Relaxed crystal structures

EuPS3 (P21/c), relaxed in PBE:
{"group": "P2_1/c", "cell": {"a": 6.699, "b": 7.584, "c": 11.316, "beta": 124.39}, "sites": [["Eu", "4e", 0.21, 0.1181, 0.2503], ["P", "4e", 0.1331, 0.6069, 0.0664], ["S", "4e", 0.0828, 0.1978, 0.938], ["S", "4e", 0.2786, 0.6876, 0.9578], ["S", "4e", 0.3734, 0.498, 0.2618]]}

Eu2PI (R-3m), relaxed in PBE:
{"group": "R-3m", "cell": {"a": 4.367, "c": 22.992}, "sites": [["Eu", "6c", 0, 0, 0.2321], ["P", "3b", 0, 0, 0.5], ["I", "3a", 0, 0, 0]]}

CsEuCl3 (Pnma), relaxed in PBE:
{"group": "Pnma", "cell": {"a": 8.029, "b": 11.29, "c": 7.924}, "sites": [["Cs", "4c", 0.0391, 0.25, 0.9911], ["Eu", "4b", 0, 0, 0.5], ["Cl", "4c", 0.4859, 0.25, 0.0625], ["Cl", "8d", 0.2862, 0.0329, 0.713]]}

Cs2BaEuI6 (R3), relaxed in PBE:
{"group": "R3", "cell": {"a": 9.301, "c": 23.118}, "sites": [["Eu", "3a", 0, 0, 0.16], ["Ba", "3a", 0, 0, 0.3605], ["Cs", "3a", 0, 0, 0.6568], ["Cs", "3a", 0, 0, 0.863], ["I", "9b", 0.26, -0.0097, 0.2543], ["I", "9b", 0.6438, 0.9802, 0.7578]]}

Cs2BaEuI6 (R3), relaxed in PBE:
{"group": "R3", "cell": {"a": 9.424, "c": 25.391}, "sites": [["Eu", "3a", 0, 0, 0.1615], ["Ba", "3a", 0, 0, 0.3429], ["Cs", "3a", 0, 0, 0.5297], ["Cs", "3a", 0, 0, 0.9771], ["I", "9b", 0.2697, 0.0131, 0.2471], ["I", "9b", 0.5624, 0.9914, 0.7548]]}

Li2EuSiS4 (I-42m), relaxed in PBE:
{"group": "I-42m", "cell": {"a": 6.492, "c": 7.671}, "sites": [["Eu", "2a", 0, 0, 0], ["Si", "2b", 0, 0, 0.5], ["Li", "4d", 0, 0.5, 0.25], ["S", "8i", 0.1919, 0.1919, 0.3407]]}

Cs2BaEuI6 (P3), relaxed in PBE:
{"group": "P3", "cell": {"a": 9.359, "c": 16.148}, "sites": [["Eu", "1c", "2/3", "1/3", 0.0985], ["Ba", "1c", "2/3", "1/3", 0.3839], ["Cs", "1c", "2/3", "1/3", 0.6808], ["Eu", "1b", "1/3", "2/3", 0.6208], ["Ba", "1b", "1/3", "2/3", 0.9064], ["Cs", "1b", "1/3", "2/3", 0.3311], ["Cs", "1a", 0, 0, 0.1433], ["Cs", "1a", 0, 0, 0.8561], ["I", "3d", 0.3609, 0.0208, -0.0015], ["I", "3d", 0.008, 0.433, 0.5064], ["I", "3d", 0.9326, 0.5984, 0.2329], ["I", "3d", 0.6073, 0.9192, 0.7551]]}

CsEuBr3 (Pnma), relaxed in PBE:
{"group": "Pnma", "cell": {"a": 8.474, "b": 11.849, "c": 8.274}, "sites": [["Cs", "4c", 0.0508, 0.25, 0.9865], ["Eu", "4b", 0, 0, 0.5], ["Br", "4c", 0.485, 0.25, 0.0705], ["Br", "8d", 0.2907, 0.0369, 0.7076]]}
